Relaxed structures from a DFT study of interstitial Mo in SiC (P63mc)

They can include metastable forms and reference structures, such as a clean host or a free molecule. Learned potentials proposed many of the starting structures, and made any amorphous part.

A periodic cell (C48MoSi48, charge +4), relaxed in r2SCAN:
97
Lattice="0 0 10.0772 9.2335 5.3309 0 0 10.6619 0" pbc="T T T"
C 1.538 7.895 1.845
C 7.613 8.029 1.844
C 4.734 13.383 1.799
C 1.512 2.659 1.875
C 3.082 5.301 1.883
C 6.167 5.332 1.883
C 4.602 7.982 1.88
C 3.071 10.626 1.873
C 9.222 10.639 1.881
C 0.009 10.655 1.892
C 6.144 10.664 1.881
Si 3.222 12.513 1.937
C 7.713 13.319 1.883
Si 9.06 7.153 2.406
Si 1.503 9.586 2.406
Si 1.531 4.468 2.527
Si 4.631 4.457 2.509
Si 3.092 7.069 2.513
Si 6.121 7.094 2.512
Si 4.646 9.738 2.527
Si 7.677 9.787 2.514
Si 6.188 12.427 2.51
Si 9.217 12.4 2.512
Si 7.676 15.083 2.526
Mo 1.852 11.716 3.501
C 4.614 4.432 4.402
C 1.533 4.478 4.415
C -0.001 7.11 4.401
C 3.088 7.099 4.402
C 6.166 7.09 4.401
C 9.223 7.081 4.409
C 4.655 9.734 4.414
C 1.52 9.759 4.41
C 7.702 9.772 4.404
C 6.154 12.426 4.402
C 7.679 15.084 4.411
C 3.135 12.463 4.605
Si 3.093 5.335 5.048
Si 6.158 5.325 5.043
Si 1.545 7.937 5.044
Si 4.634 7.952 5.048
Si 7.657 8.014 5.042
Si 6.176 10.658 5.048
Si 9.214 10.683 5.049
Si 7.7 13.316 5.045
Si 4.714 13.373 5.108
Si 9.156 15.936 5.112
Si 1.44 2.83 5.177
Si 3.18 10.476 5.176
C -0.001 5.329 6.924
C 3.088 5.324 6.922
C 6.164 5.33 6.917
C 1.548 7.989 6.918
C 4.625 7.979 6.922
C 7.704 7.99 6.917
C -0.001 10.651 6.949
C 6.165 10.656 6.922
C 7.708 13.319 6.919
C 1.536 2.671 6.982
C 3.091 10.64 6.981
C 4.642 13.332 6.96
Si 6.152 8.882 7.549
Si 3.102 3.567 7.566
Si 1.545 6.199 7.55
Si 4.628 6.208 7.56
Si 7.688 6.219 7.561
Si 3.092 8.835 7.572
Si 0.007 8.863 7.561
Si 9.207 8.903 7.573
Si 1.532 11.534 7.553
Si 4.65 11.548 7.563
Si 7.7 11.549 7.56
Si 6.197 14.229 7.551
C 1.545 6.194 9.436
C 6.147 8.886 9.435
C 1.539 11.539 9.437
C 4.629 11.55 9.449
C 6.207 14.234 9.422
C 3.091 3.547 9.451
C 4.624 6.207 9.451
C 7.7 6.222 9.451
C 0.015 8.872 9.452
C 3.083 8.855 9.453
C 9.22 8.886 9.455
C 7.698 11.547 9.451
Si 1.524 2.662 9.99
Si 1.54 7.956 10.034
Si 7.668 8 10.034
Si 3.078 10.634 9.989
Si 4.687 13.357 9.972
Si 9.231 15.981 10.041
Si 3.085 5.327 10.068
Si 6.165 5.332 10.069
Si 4.626 7.977 10.068
Si 6.166 10.654 10.066
Si 9.231 10.662 10.068
Si 7.711 13.32 10.069

A periodic cell (C48MoSi48, charge +4, atomic moments summing to 1.4 μB), relaxed in r2SCAN:
97
Lattice="0 0 10.0772 9.2335 5.3309 0 0 10.6619 0" pbc="T T T"
C 4.724 2.727 1.834
C 1.537 7.883 1.842
C 7.596 8.051 1.842
C 0.01 0.006 1.899
C 1.531 2.673 1.879
C 3.087 5.314 1.886
C 6.169 5.345 1.887
C 4.596 7.996 1.886
C 9.223 10.644 1.886
C 3.08 10.651 1.879
C 6.146 10.678 1.886
C 7.713 13.331 1.888
Si 3.235 1.868 2.162
Si 9.051 7.197 2.36
Si 1.524 9.571 2.359
Si 7.669 4.427 2.538
Si 1.538 4.477 2.532
Si 4.634 4.476 2.522
Si 3.094 7.074 2.52
Si 6.114 7.107 2.52
Si 4.646 9.755 2.532
Si 7.673 9.805 2.52
Si 6.193 12.437 2.522
Si 9.212 12.403 2.52
Mo 1.615 0.932 3.475
C 4.61 4.441 4.407
C 7.662 4.423 4.419
C 1.533 4.478 4.416
C 3.079 7.109 4.409
C 6.152 7.1 4.409
C 9.193 7.112 4.448
C 1.522 9.736 4.449
C 4.645 9.751 4.416
C 7.695 9.775 4.409
C 6.151 12.432 4.407
C 9.225 12.439 4.408
C 3.1 1.79 4.533
Si 4.673 2.698 5.075
Si 3.089 5.342 5.053
Si 6.138 5.335 5.053
Si 9.117 5.264 5.142
Si 1.535 7.936 5.061
Si 4.619 7.972 5.052
Si 7.64 8.024 5.061
Si 6.171 10.665 5.052
Si 9.214 10.675 5.053
Si 7.689 13.31 5.053
Si 1.516 2.812 5.156
Si 3.193 10.569 5.156
C 4.622 2.668 6.943
C 3.081 5.33 6.927
C 6.154 5.334 6.927
C 1.537 7.99 6.933
C 4.614 7.99 6.927
C 7.689 7.997 6.932
C 6.156 10.664 6.927
C 9.227 10.662 6.927
C 7.697 13.323 6.927
C 1.533 2.675 6.977
C 9.226 5.326 6.967
C 3.083 10.652 6.977
Si 1.535 0.886 7.559
Si 3.095 3.57 7.569
Si 6.176 3.565 7.553
Si 1.538 6.201 7.555
Si 4.617 6.218 7.565
Si 7.674 6.227 7.57
Si 3.082 8.853 7.571
Si 6.14 8.892 7.555
Si 9.208 8.903 7.571
Si 4.64 11.556 7.569
Si 7.694 11.551 7.565
Si 9.23 14.193 7.57
C 1.539 0.888 9.444
C 6.184 3.57 9.436
C 1.54 6.196 9.44
C 6.137 8.896 9.44
C 3.086 3.554 9.459
C 4.619 6.217 9.457
C 7.694 6.228 9.461
C 0.007 8.879 9.461
C 3.075 8.87 9.458
C 9.219 8.889 9.458
C 4.621 11.557 9.459
C 7.694 11.553 9.457
Si 0.001 0 10.031
Si 1.528 2.669 10.008
Si 4.659 2.69 10.001
Si 1.537 7.958 10.025
Si 7.661 8.014 10.026
Si 3.076 10.65 10.008
Si 3.083 5.333 10.072
Si 6.156 5.336 10.073
Si 4.617 7.989 10.072
Si 6.16 10.665 10.072
Si 9.227 10.665 10.072
Si 7.7 13.324 10.073

A periodic cell (C48MoSi48, charge +2), relaxed in r2SCAN:
97
Lattice="0 0 10.0772 9.2335 5.3309 0 0 10.6619 0" pbc="T T T"
Si 3.083 5.33 -0.001
Si 6.158 5.338 0.004
Si 4.615 7.99 0.001
Si 9.228 10.663 0.001
Si 7.703 13.326 0.004
C 4.722 2.726 1.836
C 1.532 2.704 1.852
C 3.09 5.321 1.889
C 6.165 5.344 1.894
C 9.227 5.328 1.891
C 1.54 7.901 1.855
C 4.604 7.993 1.891
C 7.612 8.045 1.855
C 3.111 10.636 1.851
C 6.154 10.678 1.889
C 9.224 10.653 1.891
C 7.712 13.33 1.894
Si 3.226 1.862 2.172
Si 9.061 7.193 2.442
Si 1.526 9.585 2.434
Si 7.678 4.434 2.541
Si 1.54 4.469 2.526
Si 4.633 4.472 2.528
Si 3.092 7.079 2.527
Si 6.121 7.109 2.527
Si 4.642 9.761 2.526
Si 7.677 9.801 2.527
Si 6.19 12.439 2.528
Si 9.218 12.409 2.527
Mo 1.631 11.599 3.375
C 4.612 4.441 4.414
C 7.663 4.426 4.425
C 1.528 4.462 4.413
C 3.074 7.101 4.416
C 6.145 7.105 4.416
C 4.628 9.756 4.412
C 7.685 9.776 4.416
C 6.152 12.437 4.414
C 9.226 12.433 4.416
C 9.164 7.106 4.485
C 1.499 9.717 4.487
C 3.106 1.799 4.591
Si 3.081 5.331 5.047
Si 6.141 5.335 5.049
Si 4.611 7.98 5.049
Si 6.157 10.666 5.047
Si 9.216 10.665 5.049
Si 7.69 13.315 5.05
Si 4.652 2.686 5.082
Si 1.527 2.757 5.12
Si 9.146 5.282 5.123
Si 1.534 7.955 5.065
Si 7.656 8.014 5.065
Si 3.151 10.607 5.119
C 3.077 5.327 6.927
C 6.154 5.335 6.93
C 1.535 7.982 6.942
C 4.611 7.99 6.929
C 7.679 8.001 6.942
C 6.152 10.664 6.928
C 9.225 10.66 6.929
C 7.698 13.324 6.93
C 1.526 2.677 6.971
C 4.629 2.673 6.954
C 9.221 5.325 6.968
C 3.081 10.648 6.97
Si 1.533 0.886 7.56
Si 3.087 3.563 7.566
Si 6.175 3.565 7.558
Si 1.536 6.202 7.56
Si 4.615 6.216 7.562
Si 7.68 6.226 7.573
Si 3.077 8.86 7.569
Si 6.139 8.891 7.56
Si 9.21 8.897 7.569
Si 4.63 11.554 7.566
Si 7.691 11.551 7.562
Si 9.232 14.201 7.573
C 1.539 0.888 9.449
C 6.187 3.572 9.441
C 1.54 6.199 9.448
C 6.139 8.896 9.448
C 3.087 3.556 9.454
C 4.619 6.218 9.457
C 7.691 6.228 9.464
C 0.006 8.879 9.464
C 3.076 8.867 9.455
C 9.216 8.892 9.455
C 4.624 11.558 9.454
C 7.695 11.553 9.457
Si 1.527 2.672 10.025
Si 4.657 2.689 10.01
Si 1.539 7.966 10.043
Si 7.668 8.011 10.044
Si 3.078 10.649 10.024
Si 0.001 0.002 10.055
Si 6.158 10.667 10.076

A periodic cell (C48MoSi48, charge +2, atomic moments summing to 1.5 μB), relaxed in r2SCAN:
97
Lattice="0 0 10.0772 9.2335 5.3309 0 0 10.6619 0" pbc="T T T"
C 4.724 2.728 1.833
C 1.533 7.855 1.835
C 7.568 8.063 1.835
C 1.523 2.691 1.893
C 3.084 5.309 1.889
C 6.168 5.344 1.89
C 9.231 5.331 1.908
C 4.594 7.99 1.889
C 3.092 10.637 1.893
C 9.217 10.646 1.889
C 6.14 10.68 1.889
C 7.712 13.332 1.89
Si 3.276 1.891 2.402
Si 9.023 7.259 2.426
Si 1.566 9.517 2.427
Si 7.682 4.436 2.536
Si 1.53 4.464 2.535
Si 4.638 4.474 2.525
Si 3.093 7.062 2.525
Si 6.106 7.106 2.525
Si 4.631 9.756 2.535
Si 7.662 9.812 2.525
Si 6.193 12.443 2.525
Si 9.206 12.398 2.525
Mo 1.55 0.896 3.355
C 4.622 4.445 4.414
C 7.678 4.433 4.42
C 1.538 4.468 4.42
C 3.078 7.095 4.415
C 6.143 7.11 4.414
C 4.638 9.76 4.42
C 7.682 9.781 4.415
C 6.161 12.444 4.414
C 9.229 12.428 4.414
C 3.14 1.813 4.466
C 9.156 7.154 4.458
C 1.54 9.685 4.457
Si 3.091 5.331 5.049
Si 6.151 5.339 5.05
Si 4.61 7.982 5.049
Si 6.162 10.674 5.049
Si 9.218 10.664 5.049
Si 7.699 13.32 5.05
Si 4.66 2.691 5.066
Si 1.528 2.758 5.114
Si 9.169 5.294 5.099
Si 1.537 7.943 5.064
Si 7.646 8.022 5.064
Si 3.153 10.607 5.114
C 4.628 2.672 6.941
C 3.082 5.326 6.928
C 6.157 5.336 6.929
C 1.538 7.981 6.94
C 4.61 7.992 6.928
C 7.68 8.004 6.94
C 6.153 10.669 6.928
C 9.226 10.658 6.929
C 7.699 13.326 6.929
C 1.535 2.669 6.96
C 9.231 5.33 6.953
C 3.079 10.657 6.96
Si 1.537 0.887 7.568
Si 3.091 3.561 7.567
Si 6.172 3.563 7.558
Si 1.539 6.199 7.557
Si 4.617 6.218 7.564
Si 7.684 6.226 7.566
Si 0.001 8.873 7.567
Si 3.077 8.866 7.568
Si 6.138 8.895 7.557
Si 9.216 8.893 7.568
Si 4.63 11.558 7.567
Si 7.694 11.551 7.564
C 6.178 3.567 9.442
C 1.538 6.192 9.442
C 6.131 8.899 9.442
C 1.541 0.89 9.461
C 3.083 3.551 9.457
C 4.617 6.218 9.458
C 7.696 6.226 9.461
C 0.006 8.883 9.461
C 3.071 8.879 9.458
C 9.224 8.883 9.458
C 4.617 11.557 9.457
C 7.694 11.552 9.458
Si 4.646 2.683 10.026
Si 1.536 7.959 10.029
Si 7.66 8.014 10.029
Si 0.005 0.003 10.069
Si 1.536 2.667 10.058
Si 3.081 5.325 10.075
Si 6.158 5.336 10.076
Si 4.608 7.992 10.076
Si 3.078 10.659 10.058
Si 6.152 10.669 10.075
Si 9.225 10.657 10.076
Si 7.7 13.327 10.076

A periodic cell (C48MoSi48), relaxed in r2SCAN:
97
Lattice="0 0 10.0772 9.2335 5.3309 0 0 10.6619 0" pbc="T T T"
Si 0.006 0.003 0.024
Si 1.539 2.659 0.026
Si 3.082 5.32 0.012
Si 6.163 5.339 0.011
Si 4.606 7.997 0.011
Si 3.073 10.664 0.026
Si 6.149 10.67 0.012
Si 9.229 10.651 0.012
Si 7.706 13.328 0.011
C 4.729 2.73 1.837
C 1.536 7.866 1.837
C 7.581 8.059 1.837
C 1.538 2.692 1.925
C 3.088 5.314 1.9
C 6.166 5.347 1.9
C 4.596 7.993 1.899
C 3.101 10.647 1.926
C 9.221 10.645 1.899
C 6.147 10.679 1.899
C 7.715 13.327 1.9
C 9.21 15.978 1.922
Si 3.296 1.903 2.508
Si 7.687 4.438 2.549
Si 4.642 4.473 2.536
Si 3.089 7.069 2.535
Si 6.113 7.114 2.535
Si 9.016 7.232 2.498
Si 1.538 9.522 2.499
Si 7.666 9.802 2.535
Si 6.195 12.445 2.536
Si 9.218 12.398 2.535
Si 1.537 4.45 2.55
Si 4.623 9.767 2.551
Mo 1.537 0.886 3.382
C 7.688 4.438 4.433
C 1.54 4.452 4.433
C 4.642 4.457 4.427
C 0 7.079 4.426
C 3.078 7.08 4.427
C 6.131 7.122 4.426
C 9.096 7.19 4.45
C 1.541 9.612 4.449
C 4.625 9.769 4.433
C 7.67 9.788 4.427
C 6.181 12.452 4.427
C 3.218 1.858 4.453
Si 1.542 2.688 5.072
Si 4.67 2.696 5.074
Si 3.092 5.316 5.052
Si 9.215 5.32 5.072
Si 6.164 5.35 5.052
Si 1.539 7.936 5.07
Si 4.598 7.993 5.051
Si 7.644 8.026 5.07
Si 9.222 10.646 5.051
Si 3.099 10.652 5.072
Si 6.15 10.681 5.052
Si 7.716 13.324 5.052
C 1.54 2.661 6.948
C 3.085 5.321 6.937
C 6.162 5.34 6.937
C 4.607 7.995 6.937
C 0.006 10.664 6.947
C 3.075 10.664 6.948
C 6.152 10.672 6.937
C 9.228 10.653 6.937
C 7.706 13.327 6.937
C 4.642 2.679 6.958
C 1.54 7.968 6.955
C 7.671 8.01 6.955
Si 3.089 3.551 7.568
Si 1.541 6.194 7.568
Si 4.618 6.219 7.569
Si 7.694 6.229 7.567
Si 0.009 8.878 7.567
Si 3.073 8.878 7.568
Si 6.135 8.898 7.568
Si 9.226 8.882 7.568
Si 1.541 11.551 7.57
Si 4.621 11.559 7.568
Si 7.696 11.55 7.569
Si 6.178 14.228 7.569
C 1.541 0.889 9.476
C 3.082 3.548 9.466
C 6.183 3.569 9.453
C 1.54 6.188 9.452
C 4.618 6.219 9.466
C 7.699 6.224 9.464
C 0.008 8.885 9.464
C 3.072 8.884 9.465
C 6.131 8.9 9.452
C 9.231 8.878 9.465
C 4.614 11.556 9.466
C 7.696 11.55 9.466
Si 4.645 2.681 10.044
Si 1.538 7.962 10.044
Si 7.665 8.012 10.044

A periodic cell (C48MoSi48, charge -2), relaxed in r2SCAN:
97
Lattice="0 0 10.0772 9.2335 5.3309 0 0 10.6619 0" pbc="T T T"
Si 1.574 2.638 0.029
Si 0 5.324 0.005
Si 3.09 5.319 0.004
Si 6.164 5.346 0.007
Si 4.614 7.998 0.004
Si 0.014 10.665 0.028
Si 3.069 10.703 0.028
Si 6.155 10.673 0.003
Si 7.715 13.325 0.006
C 1.542 7.853 1.822
C 7.571 8.068 1.819
C 4.754 13.403 1.836
C 1.531 2.69 1.905
C 3.091 5.309 1.893
C 6.171 5.351 1.886
C 4.594 7.998 1.888
C 3.095 10.64 1.904
C 9.226 10.64 1.886
C 6.144 10.682 1.892
C 7.722 13.327 1.888
C 9.215 15.981 1.917
Si 3.272 12.544 2.36
Si 1.521 4.436 2.539
Si 7.688 4.442 2.532
Si 4.651 4.466 2.518
Si 3.083 7.079 2.518
Si 6.118 7.115 2.498
Si 9.002 7.254 2.503
Si 1.557 9.512 2.479
Si 4.603 9.764 2.541
Si 7.676 9.791 2.511
Si 9.224 12.397 2.5
Si 6.192 12.454 2.523
Mo 1.546 0.894 3.358
C 3.212 1.859 4.428
C 1.532 4.444 4.422
C 7.672 4.431 4.418
C 4.633 4.46 4.411
C 3.067 7.08 4.411
C 6.121 7.121 4.405
C 1.51 9.62 4.445
C 4.612 9.77 4.422
C 7.663 9.781 4.409
C 6.177 12.446 4.413
C 9.226 12.404 4.406
C 9.088 7.162 4.453
Si 4.658 2.691 5.04
Si 3.084 5.315 5.032
Si 6.155 5.349 5.033
Si 1.53 7.942 5.049
Si 4.588 7.994 5.032
Si 9.216 10.64 5.032
Si 6.144 10.677 5.031
Si 7.708 13.319 5.033
Si 1.551 2.674 5.056
Si 7.641 8.019 5.051
Si 3.087 10.671 5.054
Si 9.202 15.973 5.061
C 1.537 2.659 6.938
C 4.639 2.679 6.936
C 3.083 5.322 6.917
C 6.159 5.34 6.924
C 9.231 5.329 6.937
C 1.537 7.967 6.942
C 4.604 7.995 6.921
C 7.668 8.01 6.942
C 3.07 10.664 6.937
C 6.15 10.67 6.917
C 9.226 10.651 6.922
C 7.704 13.325 6.923
Si 1.533 0.885 7.563
Si 3.089 3.552 7.558
Si 1.542 6.192 7.559
Si 4.614 6.219 7.559
Si 7.694 6.228 7.564
Si 0.007 8.878 7.564
Si 3.072 8.88 7.564
Si 6.133 8.9 7.559
Si 9.227 8.881 7.565
Si 7.693 11.548 7.559
Si 4.621 11.56 7.558
Si 6.175 14.226 7.563
C 3.091 3.56 9.446
C 1.551 6.189 9.439
C 6.135 8.907 9.438
C 4.63 11.556 9.447
C 6.188 14.231 9.444
C 1.532 0.885 9.451
C 0.011 3.549 9.457
C 4.622 6.223 9.451
C 7.705 6.228 9.457
C 0.014 8.887 9.456
C 3.082 8.893 9.456
C 7.701 11.551 9.451
Si 1.542 7.966 10.043
Si 7.668 8.015 10.043
Si 4.633 2.676 10.054

A periodic cell (C48MoSi48, charge -1, atomic moments summing to 0.3 μB), relaxed in r2SCAN:
97
Lattice="0 0 10.0772 9.2335 5.3309 0 0 10.6619 0" pbc="T T T"
Si 1.554 2.65 0.033
Si 3.088 5.319 0.016
Si 6.165 5.343 0.017
Si 4.611 7.998 0.015
Si 0.012 10.664 0.035
Si 3.07 10.679 0.033
Si 6.153 10.671 0.015
Si 9.232 10.653 0.016
Si 7.713 13.328 0.016
C 1.542 7.858 1.836
C 7.577 8.066 1.834
C 4.742 13.397 1.842
C 1.541 2.689 1.922
C 3.092 5.311 1.904
C 6.17 5.35 1.9
C 9.214 5.319 1.928
C 4.596 7.997 1.901
C 3.1 10.65 1.922
C 9.225 10.642 1.899
C 6.146 10.682 1.903
C 7.721 13.327 1.902
Si 7.689 4.441 2.547
Si 4.648 4.47 2.532
Si 3.087 7.072 2.534
Si 6.117 7.115 2.523
Si 9.005 7.24 2.509
Si 1.548 9.518 2.491
Si 7.671 9.798 2.528
Si 6.194 12.45 2.536
Si 9.223 12.397 2.524
Si 3.289 12.554 2.459
Si 1.531 4.443 2.551
Si 4.614 9.768 2.553
Mo 1.54 0.891 3.378
C 3.216 1.86 4.443
C 1.535 4.448 4.434
C 7.679 4.434 4.433
C 4.637 4.458 4.426
C 3.072 7.079 4.427
C 6.124 7.122 4.422
C 4.618 9.769 4.434
C 7.665 9.784 4.424
C 6.178 12.45 4.427
C 9.229 12.406 4.423
C 9.089 7.175 4.459
C 1.523 9.614 4.452
Si 3.088 5.314 5.049
Si 6.16 5.35 5.049
Si 4.592 7.993 5.048
Si 9.218 10.642 5.048
Si 6.146 10.679 5.049
Si 7.712 13.322 5.049
Si 1.543 2.681 5.07
Si 4.665 2.694 5.066
Si 1.534 7.938 5.066
Si 7.641 8.022 5.067
Si 3.09 10.659 5.068
Si 9.209 15.977 5.073
C 0.004 0.001 6.949
C 1.54 2.66 6.949
C 3.086 5.321 6.935
C 6.162 5.34 6.938
C 4.606 7.996 6.935
C 3.073 10.665 6.948
C 6.152 10.672 6.934
C 9.228 10.652 6.936
C 7.706 13.327 6.937
C 4.641 2.679 6.955
C 1.539 7.968 6.955
C 7.67 8.011 6.955
Si 1.538 0.888 7.574
Si 3.089 3.552 7.571
Si 1.542 6.193 7.571
Si 4.617 6.219 7.571
Si 7.695 6.229 7.573
Si 0.009 8.878 7.573
Si 3.073 8.879 7.572
Si 6.134 8.899 7.57
Si 9.227 8.882 7.573
Si 7.695 11.55 7.571
Si 4.621 11.559 7.571
Si 6.178 14.227 7.573
C 1.538 0.888 9.471
C 0.005 3.548 9.468
C 3.087 3.552 9.465
C 1.547 6.188 9.453
C 4.621 6.221 9.465
C 7.704 6.227 9.468
C 0.012 8.886 9.467
C 3.078 8.888 9.467
C 6.133 8.904 9.451
C 4.622 11.557 9.465
C 7.699 11.551 9.465
C 6.188 14.232 9.455
Si 4.643 2.681 10.055
Si 1.541 7.964 10.051
Si 7.667 8.015 10.051

A periodic cell (C48MoSi48, charge +1, atomic moments summing to 0.8 μB), relaxed in r2SCAN:
97
Lattice="0 0 10.0772 9.2335 5.3309 0 0 10.6619 0" pbc="T T T"
Si 3.082 5.324 0
Si 6.157 5.338 0
Si 4.607 7.995 0
Si 6.152 10.669 0
Si 9.227 10.655 0
Si 7.702 13.326 0
C 4.727 2.73 1.839
C 1.536 7.87 1.84
C 7.583 8.058 1.841
C 1.539 2.7 1.888
C 3.087 5.316 1.889
C 6.163 5.346 1.889
C 9.203 5.314 1.889
C 4.598 7.993 1.889
C 3.107 10.646 1.889
C 9.222 10.648 1.889
C 6.148 10.677 1.889
C 7.711 13.327 1.89
Si 3.277 1.892 2.427
Si 9.028 7.221 2.442
Si 1.534 9.54 2.443
Si 7.679 4.434 2.532
Si 1.536 4.458 2.531
Si 4.637 4.477 2.526
Si 3.093 7.071 2.526
Si 6.111 7.11 2.526
Si 4.628 9.765 2.532
Si 7.669 9.806 2.526
Si 6.195 12.44 2.526
Si 9.212 12.401 2.526
Mo 1.539 0.89 3.334
C 4.626 4.449 4.415
C 7.675 4.432 4.418
C 1.536 4.46 4.417
C 3.076 7.093 4.416
C 6.14 7.114 4.416
C 4.63 9.763 4.417
C 7.68 9.781 4.416
C 6.166 12.444 4.415
C 9.23 12.424 4.416
C 3.155 1.822 4.487
C 9.146 7.152 4.479
C 1.532 9.677 4.478
Si 3.087 5.327 5.045
Si 6.151 5.342 5.045
Si 4.606 7.988 5.045
Si 6.156 10.673 5.044
Si 9.221 10.657 5.045
Si 7.701 13.319 5.045
Si 1.539 2.73 5.091
Si 4.654 2.688 5.065
Si 9.174 5.297 5.091
Si 1.537 7.951 5.064
Si 7.653 8.018 5.063
Si 3.134 10.63 5.091
C 4.632 2.674 6.943
C 3.082 5.325 6.927
C 6.156 5.337 6.928
C 1.538 7.977 6.943
C 4.609 7.994 6.927
C 7.676 8.006 6.942
C 6.152 10.668 6.927
C 9.227 10.657 6.927
C 7.7 13.326 6.928
C 1.537 2.669 6.955
C 9.23 5.329 6.954
C 3.08 10.658 6.955
Si 1.539 0.888 7.566
Si 3.089 3.558 7.564
Si 6.172 3.563 7.558
Si 1.539 6.199 7.558
Si 4.616 6.219 7.56
Si 7.685 6.228 7.564
Si 0.002 8.872 7.564
Si 3.075 8.872 7.565
Si 6.138 8.895 7.558
Si 9.221 8.889 7.565
Si 4.625 11.558 7.564
Si 7.694 11.55 7.56
C 6.179 3.568 9.443
C 1.539 6.193 9.444
C 6.133 8.898 9.444
C 1.539 0.889 9.462
C 3.085 3.552 9.456
C 4.617 6.22 9.455
C 7.693 6.226 9.456
C 0.005 8.88 9.456
C 3.072 8.88 9.457
C 9.226 8.883 9.456
C 4.618 11.558 9.456
C 7.694 11.55 9.455
Si 4.645 2.682 10.033
Si 1.538 7.963 10.036
Si 7.665 8.012 10.036
Si 0 0 10.07
Si 1.538 2.666 10.069
Si 3.077 10.661 10.069

A periodic cell (C48MoSi48, charge +3, atomic moments summing to 0.7 μB), relaxed in r2SCAN:
97
Lattice="0 0 10.0772 9.2335 5.3309 0 0 10.6619 0" pbc="T T T"
C 1.542 7.884 1.842
C 7.608 8.039 1.842
C 4.737 13.386 1.813
C 1.526 2.679 1.855
C 3.092 5.309 1.879
C 6.177 5.335 1.883
C 4.607 7.986 1.88
C 3.092 10.627 1.855
C 9.23 10.642 1.88
C 0.024 10.664 1.898
C 6.153 10.669 1.879
C 7.719 13.327 1.884
Si 3.235 12.519 2.057
Si 9.059 7.189 2.416
Si 1.532 9.566 2.417
Si 1.542 4.464 2.518
Si 4.639 4.465 2.514
Si 3.1 7.069 2.515
Si 6.123 7.098 2.515
Si 4.646 9.749 2.519
Si 7.681 9.796 2.515
Si 6.196 12.43 2.514
Si 9.218 12.399 2.515
Si 7.689 15.09 2.533
Mo 1.711 11.64 3.437
C 4.617 4.43 4.403
C 1.537 4.464 4.406
C 0 7.101 4.404
C 3.086 7.096 4.404
C 6.158 7.094 4.404
C 9.19 7.092 4.447
C 1.513 9.728 4.447
C 4.644 9.744 4.406
C 7.697 9.77 4.404
C 6.154 12.429 4.403
C 7.675 15.082 4.416
C 3.111 12.446 4.595
Si 3.092 5.329 5.04
Si 6.152 5.326 5.042
Si 1.544 7.942 5.05
Si 4.625 7.966 5.042
Si 7.659 8.011 5.049
Si 6.171 10.659 5.04
Si 9.221 10.668 5.042
Si 7.698 13.31 5.042
Si 1.506 2.787 5.144
Si 3.176 10.556 5.144
Si 4.677 13.351 5.087
Si 9.151 15.934 5.119
C 0 5.325 6.919
C 3.088 5.322 6.918
C 6.163 5.329 6.92
C 1.545 7.982 6.925
C 4.622 7.982 6.919
C 7.695 7.992 6.924
C 6.163 10.657 6.918
C 4.638 13.328 6.95
C 7.707 13.317 6.92
C 1.536 2.67 6.973
C 3.09 10.64 6.973
C 9.231 15.98 6.957
Si 1.545 6.197 7.548
Si 6.149 8.884 7.547
Si 3.1 3.562 7.56
Si 4.626 6.209 7.556
Si 7.688 6.219 7.564
Si 3.088 8.844 7.564
Si 0.007 8.862 7.564
Si 9.213 8.897 7.564
Si 1.538 11.538 7.554
Si 4.646 11.548 7.56
Si 7.701 11.546 7.556
Si 6.188 14.223 7.55
C 3.094 3.549 9.446
C 1.547 6.192 9.435
C 4.628 6.211 9.449
C 3.082 8.86 9.448
C 6.146 8.888 9.435
C 9.224 8.884 9.447
C 1.547 11.544 9.44
C 4.631 11.55 9.446
C 7.702 11.547 9.449
C 6.201 14.23 9.428
C 7.704 6.222 9.456
C 0.017 8.875 9.456
Si 1.532 2.666 10.006
Si 1.545 7.956 10.031
Si 7.672 8.005 10.031
Si 3.085 10.639 10.007
Si 0.01 10.656 10.047
Si 4.675 13.35 9.985
Si 0.001 5.327 10.067
Si 3.09 5.325 10.065
Si 6.168 5.333 10.069
Si 4.623 7.982 10.067
Si 6.167 10.658 10.065
Si 7.712 13.32 10.069
